Relaxed structures from a DFT study of F on O's site in amorphous InGaZnO4

They can include metastable forms and reference structures, such as a clean host or a free molecule. Learned potentials proposed many of the starting structures, and made any amorphous part.

A periodic cell (FGa24In24O95Zn24, charge +1), relaxed in r2SCAN:
168
Lattice="12.855 0 0 0 12.855 0 0 0 12.855" pbc="T T T"
O 5.39 7.549 0.207
O 11.267 8.7 0.333
O 0.875 7.824 0.404
In 2.906 8.074 0.382
O 8.235 7.504 0.471
O 3.009 10.115 0.53
Zn 4.773 10.876 0.897
O 0.22 11.031 1.013
In 7.953 11.564 0.957
Ga 5.877 0.776 1.144
Zn 11.228 10.509 1.132
Zn 7.997 3.41 1.25
O 0.999 4.273 1.157
Ga 6.638 8.587 1.247
In 5.03 5.785 1.371
Zn 0.688 0.404 1.513
Ga 10.295 1.024 1.496
Zn 2.636 2.752 1.452
In 11.666 4.177 1.526
O 11.138 6.105 1.475
Zn 12.318 7.556 1.687
O 4.33 1.629 1.84
O 9.912 2.867 1.785
Zn 9.372 6.708 1.89
O 6.585 4.563 1.955
O 3.216 6.846 2.001
O 6.131 12.042 2.066
O 6.97 1.942 2.182
Ga 2.132 5.346 2.213
O 7.908 9.759 2.17
O 2.25 12.188 2.199
O 3.653 4.268 2.278
O 5.245 9.477 2.26
O 11.813 0.515 2.363
O 9.065 12.803 2.386
In 1.353 10.442 2.773
O 1.588 1.84 2.87
O 6.163 7.031 2.868
O 10.594 10.511 3.014
In 5.397 3.111 3.061
O 8.861 5.287 3.243
O 0.29 8.537 3.171
In 3.255 0.615 3.43
O 9.977 7.833 3.443
Zn 4.626 8.134 3.542
Ga 9.14 9.445 3.472
Zn 7.911 0.926 3.634
O 11.847 3.789 3.613
Ga 7.076 5.626 3.72
O 1.23 5.973 3.693
In 6.224 10.779 3.728
O 2.778 9.189 3.775
Zn 10.046 2.948 3.931
Zn 10.97 12.308 3.872
Ga 1.7 7.731 4.224
Zn 11.77 9.395 4.203
O 12.845 11.155 4.349
In 0.151 1.866 4.393
O 4.355 11.983 4.466
O 4.381 2.012 4.626
O 8.386 2.477 4.712
O 6.077 4.375 4.666
Ga 0.076 4.894 4.678
O 11.02 1.333 4.753
In 9.851 6.251 4.843
O 8.06 9.855 4.9
O 7.026 12.529 4.91
F 3.621 6.988 4.975
O 5.38 9.346 5.087
Zn 3.66 10.317 5.18
O 1.054 3.536 5.388
O 7.792 6.669 5.39
O 11.81 6.028 5.54
In 5.305 0.488 5.821
O 0.987 0.607 5.876
Zn 4.742 3.645 5.862
O 11.031 8.918 5.889
O 10.045 11.884 5.884
O 1.283 7.952 6.011
Ga 0.645 11.691 5.986
Zn 8.164 11.493 6.081
In 6.982 8.511 6.194
O 2.223 10.835 6.344
O 9.513 4.898 6.544
Zn 10.515 0.911 6.581
In 7.838 2.914 6.627
Zn 12.342 7.661 6.622
O 3.501 4.733 6.745
Ga 10.763 10.472 6.82
O 5.767 2.29 6.938
Ga 1.904 3.831 7.032
In 4.01 6.726 7.127
Ga 2.032 9.21 7.14
Ga 7.937 5.832 7.171
O 8.729 1.177 7.435
O 6.065 6.927 7.372
O 12.383 11.118 7.392
Zn 11.305 5.176 7.541
O 3.88 8.959 7.472
O 7.147 10.333 7.499
O 11.82 1.818 7.686
O 4.669 12.649 7.664
Zn 0.837 1.144 7.827
O 0.524 4.77 7.774
O 2.466 2.281 7.866
O 7.405 4.319 8.14
O 8.479 7.354 8.092
In 5.118 10.68 8.228
O 11.727 6.987 8.274
O 9.821 10.044 8.325
In 4.416 1.887 8.555
O 2.72 6.837 8.727
O 1.171 9.162 8.717
In 10.165 8.033 9.132
Ga 11.479 2.685 9.243
Zn 6.896 7.395 9.225
Ga 8.254 10.627 9.19
Ga 8.62 1.103 9.251
O 1.009 12.602 9.255
O 11.195 4.501 9.432
In 0.977 5.962 9.384
In 12.711 10.62 9.515
Zn 2.776 12.119 9.622
In 2.991 8.666 9.805
O 3.777 10.572 9.828
O 6.967 1.705 9.858
O 4.76 3.509 9.895
O 6.502 11.209 9.869
O 9.893 2.138 10.023
O 8.971 12.259 9.988
O 5.394 8.237 10.103
O 0.091 2.192 10.242
In 6.825 3.864 10.173
O 4.107 0.677 10.267
O 8.264 9.13 10.38
O 11.34 9.134 10.523
O 6.7 5.965 10.638
O 1.87 4.542 10.751
O 11.855 12.061 10.9
In 6.117 0.07 10.974
Ga 0.306 0.517 11.03
Ga 11.173 5.503 10.998
O 12.662 6.599 10.992
O 9.764 6.7 11.024
Zn 6.303 9.606 11.071
Ga 3.563 4.021 11.194
O 1.02 9.721 11.227
Ga 5.052 6.793 11.359
O 3.226 7.349 11.363
Ga 10.139 12.326 11.463
O 1.932 12.455 11.72
Zn 9.783 2.795 11.848
Ga 12.644 8.344 11.796
Ga 3.323 0.792 11.989
In 0.668 3.347 11.95
Zn 8.165 5.977 11.987
In 9.546 8.784 12.035
O 8.178 3.955 12.085
O 11.413 4.039 12.2
O 4.598 5.121 12.219
O 2.937 2.56 12.307
O 10.121 0.973 12.528
Ga 1.534 10.845 12.578
O 7.241 0.421 12.679
O 0.34 1.425 12.745
O 9.678 10.958 12.683
O 4.697 12.688 12.701
O 6.541 10.134 12.834

A periodic cell (FGa24In24O95Zn24, charge +1), relaxed in HSE06:
168
Lattice="12.855 0 0 0 12.855 0 0 0 12.855" pbc="T T T"
O 5.442 7.522 0.217
O 11.261 8.711 0.324
O 0.848 7.783 0.383
In 2.854 8.061 0.359
O 8.251 7.505 0.451
O 3.018 10.087 0.514
Zn 4.775 10.857 0.883
In 7.945 11.568 0.941
O 0.231 10.995 1.032
Ga 5.871 0.762 1.147
Zn 11.219 10.53 1.131
Zn 7.982 3.404 1.243
O 1 4.261 1.165
Ga 6.659 8.621 1.188
In 5.038 5.789 1.39
Zn 0.666 0.406 1.531
Ga 10.257 1.014 1.474
Zn 2.621 2.755 1.47
In 11.664 4.183 1.528
O 11.136 6.099 1.533
Zn 12.306 7.567 1.683
O 4.32 1.619 1.838
O 9.921 2.862 1.784
Zn 9.364 6.722 1.9
O 3.212 6.832 1.948
O 6.567 4.543 1.969
O 7.949 9.748 2.097
O 6.122 12.027 2.061
O 6.945 1.937 2.183
Ga 2.136 5.347 2.205
O 2.233 12.174 2.204
O 11.762 0.438 2.291
O 3.648 4.264 2.297
O 5.292 9.464 2.259
O 9.019 12.812 2.357
In 1.328 10.447 2.795
O 1.578 1.815 2.898
O 6.103 6.963 2.936
O 10.582 10.519 3.019
In 5.383 3.101 3.055
O 0.278 8.546 3.179
O 8.84 5.31 3.256
In 3.262 0.6 3.401
O 9.954 7.852 3.458
Zn 4.626 8.137 3.535
Ga 9.121 9.462 3.45
Zn 7.892 0.922 3.632
O 11.876 3.779 3.603
Ga 7.063 5.596 3.749
O 1.242 5.985 3.682
O 2.763 9.182 3.75
In 6.195 10.789 3.73
Zn 10.092 2.902 3.927
Zn 11.027 12.304 3.868
Ga 1.679 7.743 4.235
Zn 11.746 9.397 4.197
O 12.841 11.166 4.369
In 0.21 1.889 4.467
O 4.338 11.984 4.455
O 4.369 1.996 4.612
O 11.095 1.313 4.746
O 8.445 2.433 4.738
O 6.126 4.296 4.691
Ga 0.074 4.916 4.652
In 9.85 6.261 4.833
O 8.005 9.864 4.851
O 6.991 12.536 4.92
F 3.591 7.001 4.989
O 5.357 9.356 5.08
Zn 3.634 10.315 5.156
O 1.049 3.58 5.413
O 7.797 6.672 5.417
O 11.817 6.059 5.494
In 5.269 0.482 5.816
O 1.002 0.597 5.918
Zn 4.726 3.634 5.851
O 11.025 8.951 5.89
O 10.03 11.891 5.91
O 1.271 7.977 6.019
Ga 0.642 11.687 6.01
Zn 8.151 11.482 6.058
In 6.949 8.508 6.168
O 2.212 10.82 6.333
O 9.563 4.937 6.537
Zn 10.506 0.93 6.572
In 7.782 2.888 6.601
Zn 12.32 7.674 6.609
O 3.506 4.742 6.737
Ga 10.765 10.487 6.836
O 5.731 2.271 6.946
Ga 1.906 3.864 7.05
In 4.005 6.73 7.115
Ga 8.002 5.825 7.17
Ga 2.034 9.214 7.157
O 6.036 6.957 7.348
O 8.729 1.213 7.441
O 12.389 11.107 7.419
O 3.88 8.969 7.489
O 7.13 10.316 7.486
Zn 11.32 5.208 7.558
O 11.825 1.826 7.688
O 4.65 12.646 7.652
O 0.549 4.814 7.806
Zn 0.84 1.147 7.86
O 2.458 2.311 7.879
O 7.409 4.312 8.1
O 8.46 7.326 8.139
In 5.129 10.699 8.216
O 11.68 7.023 8.255
O 9.796 10.035 8.311
In 4.387 1.885 8.56
O 2.749 6.833 8.729
O 1.229 9.193 8.758
In 10.143 8.046 9.135
Ga 8.632 1.117 9.249
Ga 11.485 2.687 9.243
Zn 6.837 7.339 9.188
Ga 8.262 10.639 9.189
O 1.027 12.597 9.278
O 11.203 4.498 9.431
In 1.045 5.949 9.428
In 12.728 10.614 9.54
Zn 2.788 12.094 9.659
In 3.068 8.656 9.778
O 3.822 10.565 9.829
O 6.518 11.24 9.849
O 6.987 1.712 9.874
O 4.764 3.489 9.911
O 9.9 2.152 10.016
O 8.99 12.272 9.969
In 6.826 3.855 10.145
O 5.405 8.219 10.124
O 4.117 0.678 10.27
O 0.087 2.188 10.253
O 8.283 9.169 10.4
O 11.336 9.139 10.511
O 6.687 5.93 10.628
O 1.888 4.527 10.785
O 11.859 12.07 10.897
In 6.12 0.081 10.971
Ga 0.317 0.511 11.034
Ga 11.193 5.513 10.977
O 12.673 6.612 10.957
O 9.784 6.705 11.024
Zn 6.327 9.62 11.033
Ga 3.583 4.004 11.224
O 0.991 9.74 11.258
Ga 5.064 6.785 11.385
O 3.246 7.364 11.36
Ga 10.143 12.333 11.452
O 1.946 12.447 11.733
Zn 9.792 2.812 11.837
Ga 12.632 8.352 11.786
Ga 3.328 0.79 11.994
In 0.667 3.338 11.956
Zn 8.175 5.977 11.956
In 9.554 8.793 12.036
O 8.18 3.956 12.083
O 11.435 4.062 12.204
O 4.592 5.126 12.24
O 2.953 2.551 12.322
O 10.106 0.983 12.508
Ga 1.541 10.845 12.6
O 7.225 0.412 12.677
O 0.375 1.423 12.741
O 9.677 10.974 12.674
O 4.702 12.692 12.695
O 6.526 10.151 12.806

A periodic cell (FGa24In24O95Zn24, charge -1), relaxed in r2SCAN:
168
Lattice="12.855 0 0 0 12.855 0 0 0 12.855" pbc="T T T"
O 5.539 7.45 0.251
O 11.276 8.741 0.402
O 8.297 7.412 0.468
O 0.873 7.766 0.514
O 3.085 9.942 0.579
In 2.885 7.855 0.708
O 0.815 4.007 0.905
Zn 4.817 10.759 0.867
In 7.934 11.529 0.902
O 0.298 10.778 0.972
Ga 5.865 0.717 1.103
Zn 7.999 3.303 1.157
Zn 11.243 10.693 1.151
Ga 6.75 8.527 1.257
Zn 0.643 0.456 1.445
Ga 10.22 0.966 1.402
In 5.181 5.708 1.367
Zn 2.397 3.076 1.491
In 11.711 4.134 1.472
O 11.126 6.057 1.467
O 4.354 1.604 1.738
Zn 12.271 7.532 1.747
O 9.945 2.811 1.757
O 11.676 0.02 1.939
Zn 9.378 6.631 1.932
O 8.089 9.689 1.989
O 6.116 11.984 2.026
O 2.199 12.194 2.044
O 6.725 4.506 2.052
O 7.003 1.876 2.166
O 3.804 4.21 2.223
O 5.393 9.427 2.297
O 8.992 12.772 2.322
O 3.632 6.85 2.401
O 1.496 1.813 2.836
In 1.345 10.447 2.758
In 5.44 3.023 3.028
O 6.422 6.975 2.95
O 10.609 10.502 3.066
In 3.242 0.615 3.247
O 0.229 8.507 3.238
O 9.046 5.154 3.422
O 9.919 7.821 3.425
Ga 9.133 9.461 3.444
Zn 7.971 0.9 3.644
O 11.909 3.84 3.631
Zn 4.786 8.076 3.558
Ga 3.286 5.333 3.706
Zn 9.98 3.239 3.819
Ga 7.226 5.524 3.811
O 1.507 6.001 3.845
O 2.74 9.221 3.762
In 6.164 10.831 3.756
Zn 11.073 12.289 3.792
Ga 1.639 7.814 4.285
Zn 11.771 9.437 4.26
O 0.041 11.175 4.36
O 4.269 11.973 4.397
O 11.16 1.227 4.541
In 0.227 1.954 4.513
O 4.298 1.994 4.526
Ga 0.166 4.98 4.622
O 8.678 2.281 4.821
O 6.404 4.138 4.827
O 7.991 9.897 4.821
In 9.962 6.385 4.927
O 6.928 12.587 4.92
O 5.359 9.36 5.088
F 3.716 7.089 5.176
Zn 3.621 10.293 5.174
O 1.137 3.625 5.412
O 11.964 6.19 5.456
O 7.854 6.654 5.461
Zn 4.58 3.805 5.643
In 5.134 0.492 5.801
O 10.959 8.928 5.907
O 9.966 11.915 5.902
O 0.997 0.635 5.961
Ga 0.661 11.718 6.017
O 1.299 8.079 6.076
Zn 8.092 11.547 6.077
In 6.968 8.505 6.168
Zn 10.311 1.079 6.325
O 2.256 10.899 6.395
In 7.556 2.897 6.452
O 9.718 5.059 6.594
Zn 12.369 7.761 6.671
Ga 10.712 10.519 6.822
O 5.533 2.343 6.864
O 3.544 4.779 6.934
Ga 1.925 3.887 7.103
Ga 8.094 5.809 7.216
Ga 2.088 9.286 7.228
O 8.549 1.188 7.331
In 4.032 6.787 7.327
O 6.079 6.992 7.407
O 12.374 11.078 7.367
O 11.687 1.892 7.538
O 3.917 9.004 7.462
O 7.162 10.326 7.488
Zn 11.425 5.247 7.554
O 4.649 12.632 7.679
O 0.562 4.888 7.769
Zn 0.718 1.192 7.878
O 2.373 2.306 7.925
O 7.439 4.289 8.065
O 8.508 7.338 8.17
In 5.095 10.655 8.239
O 11.788 7.064 8.323
O 9.86 10.054 8.374
In 4.339 1.927 8.561
O 1.169 9.199 8.76
O 2.73 6.94 8.915
Ga 8.524 1.121 9.138
Ga 11.368 2.709 9.134
Zn 6.878 7.371 9.231
In 10.179 8.038 9.191
Ga 8.25 10.619 9.179
O 0.985 12.57 9.241
O 11.251 4.534 9.418
In 0.976 5.999 9.447
In 12.649 10.576 9.513
Zn 2.767 12.125 9.645
O 6.878 1.693 9.801
O 9.756 2.225 9.889
O 4.725 3.53 9.897
O 3.758 10.564 9.859
O 6.481 11.178 9.859
O 8.923 12.293 9.91
O 12.829 2.115 10.111
In 6.794 3.855 10.111
O 5.369 8.196 10.143
In 2.852 8.727 10.078
O 4.053 0.704 10.276
O 8.292 9.153 10.414
O 6.695 5.934 10.62
O 11.363 9.12 10.589
O 1.855 4.479 10.676
O 11.784 12.028 10.819
In 6.049 0.056 10.931
Ga 0.278 0.439 10.952
Ga 11.167 5.505 11.007
O 9.762 6.702 11.016
O 12.658 6.604 11.066
Zn 6.314 9.57 11.053
Ga 3.531 3.99 11.232
O 1.078 9.65 11.26
Ga 5.039 6.785 11.408
Ga 10.08 12.335 11.391
O 3.247 7.381 11.594
Zn 9.736 2.808 11.745
O 1.957 12.371 11.707
In 0.581 3.264 11.826
Ga 12.658 8.342 11.909
Ga 3.292 0.778 12.049
Zn 8.162 5.951 11.958
O 8.111 3.922 12.065
O 11.294 4.012 12.13
In 9.568 8.788 12.099
O 4.61 5.091 12.226
O 2.893 2.541 12.316
O 10.011 0.997 12.425
O 7.201 0.396 12.628
O 0.274 1.313 12.606
Ga 1.665 10.768 12.615
O 9.68 10.984 12.636
O 4.672 12.598 12.661
O 6.548 10.079 12.816

A periodic cell (FGa24In24O95Zn24, charge -1), relaxed in HSE06:
168
Lattice="12.855 0 0 0 12.855 0 0 0 12.855" pbc="T T T"
O 5.603 7.414 0.258
O 11.285 8.74 0.38
O 8.321 7.416 0.451
O 0.865 7.732 0.482
O 3.086 9.93 0.588
In 2.855 7.852 0.718
O 0.784 3.975 0.906
Zn 4.823 10.742 0.857
In 7.941 11.532 0.897
O 0.305 10.755 0.988
Ga 5.865 0.697 1.11
Zn 11.243 10.694 1.149
Zn 7.976 3.297 1.158
Ga 6.771 8.562 1.197
Ga 10.209 0.967 1.397
In 5.186 5.713 1.391
Zn 0.636 0.463 1.461
Zn 2.381 3.075 1.494
In 11.695 4.143 1.473
O 11.128 6.057 1.523
O 4.35 1.572 1.738
Zn 12.284 7.536 1.736
O 9.947 2.811 1.753
O 11.665 0.022 1.925
Zn 9.375 6.647 1.941
O 8.13 9.681 1.934
O 6.122 11.962 2.021
O 6.704 4.482 2.067
O 2.178 12.189 2.071
O 6.977 1.87 2.172
O 3.799 4.206 2.177
O 5.438 9.409 2.289
O 8.979 12.783 2.311
O 3.625 6.853 2.375
In 1.328 10.45 2.779
O 1.497 1.808 2.859
In 5.403 3.015 3.013
O 6.383 6.908 3.02
O 10.597 10.505 3.064
In 3.241 0.606 3.243
O 0.236 8.506 3.24
O 9.035 5.147 3.436
O 9.884 7.826 3.445
Ga 9.117 9.47 3.43
Zn 4.793 8.061 3.54
Zn 7.956 0.902 3.648
O 11.915 3.841 3.622
Ga 3.302 5.293 3.716
O 2.725 9.227 3.748
Zn 9.983 3.225 3.824
Ga 7.219 5.481 3.842
O 1.518 6.002 3.834
In 6.133 10.836 3.758
Zn 11.095 12.295 3.784
Zn 11.763 9.433 4.243
Ga 1.648 7.809 4.295
O 0.027 11.184 4.362
O 4.261 11.969 4.394
O 11.182 1.231 4.543
In 0.235 1.969 4.53
O 4.304 1.967 4.509
Ga 0.165 4.995 4.597
O 8.69 2.261 4.843
O 7.956 9.893 4.789
O 6.435 4.093 4.854
In 9.964 6.372 4.914
O 6.905 12.584 4.922
O 5.35 9.357 5.069
F 3.653 7.147 5.197
Zn 3.607 10.284 5.165
O 1.1 3.647 5.441
O 11.966 6.216 5.411
O 7.879 6.643 5.509
Zn 4.556 3.883 5.597
In 5.116 0.494 5.798
O 10.958 8.965 5.895
O 9.942 11.921 5.919
O 0.985 0.637 5.962
Ga 0.645 11.725 6.018
O 1.277 8.112 6.076
In 6.942 8.488 6.138
Zn 8.073 11.522 6.059
Zn 10.293 1.092 6.318
In 7.516 2.875 6.446
O 2.234 10.903 6.372
O 9.778 5.052 6.582
Zn 12.345 7.771 6.652
Ga 10.711 10.535 6.824
O 5.505 2.329 6.87
O 3.553 4.796 6.987
Ga 1.931 3.914 7.105
Ga 8.184 5.777 7.229
Ga 2.074 9.308 7.23
O 8.539 1.215 7.347
In 4.001 6.816 7.319
O 6.025 7.044 7.382
O 3.901 9.037 7.448
O 12.366 11.095 7.38
O 11.684 1.887 7.549
O 7.146 10.305 7.479
Zn 11.46 5.272 7.575
O 4.637 12.618 7.661
O 0.596 4.93 7.802
Zn 0.716 1.193 7.877
O 2.361 2.327 7.925
O 7.457 4.28 8.05
O 8.494 7.284 8.225
In 5.1 10.659 8.228
O 11.733 7.099 8.295
O 9.837 10.047 8.353
In 4.312 1.937 8.553
O 1.195 9.249 8.779
O 2.744 6.975 8.937
Ga 8.535 1.129 9.146
Ga 11.37 2.703 9.138
Zn 6.819 7.303 9.191
In 10.157 8.055 9.192
Ga 8.254 10.63 9.172
O 0.999 12.576 9.253
O 11.251 4.524 9.411
In 1.053 5.971 9.494
In 12.653 10.584 9.518
Zn 2.781 12.115 9.658
O 6.905 1.698 9.835
O 6.492 11.198 9.843
O 9.768 2.224 9.897
O 4.733 3.502 9.919
O 3.784 10.556 9.853
O 8.939 12.299 9.901
O 12.823 2.117 10.129
In 6.794 3.843 10.096
In 2.856 8.747 10.097
O 5.391 8.178 10.166
O 4.066 0.705 10.268
O 8.325 9.19 10.429
O 6.688 5.895 10.613
O 11.373 9.127 10.571
O 1.875 4.459 10.717
O 11.79 12.034 10.813
In 6.056 0.06 10.93
Ga 0.288 0.435 10.949
Ga 11.183 5.512 10.978
O 12.671 6.611 11.024
O 9.785 6.709 11.016
Zn 6.351 9.572 11.02
Ga 3.555 3.97 11.264
O 1.084 9.652 11.274
Ga 5.049 6.786 11.43
Ga 10.087 12.34 11.387
O 3.273 7.421 11.617
Zn 9.745 2.819 11.746
O 1.974 12.357 11.714
In 0.574 3.251 11.835
Zn 8.172 5.953 11.931
Ga 12.659 8.344 11.888
Ga 3.301 0.767 12.043
O 8.115 3.92 12.07
O 11.304 4.036 12.126
In 9.583 8.794 12.097
O 4.602 5.107 12.238
O 2.911 2.524 12.325
O 10.015 0.999 12.422
O 7.195 0.378 12.632
O 0.31 1.3 12.6
Ga 1.668 10.764 12.634
O 9.687 10.995 12.633
O 4.684 12.597 12.648
O 6.548 10.087 12.792
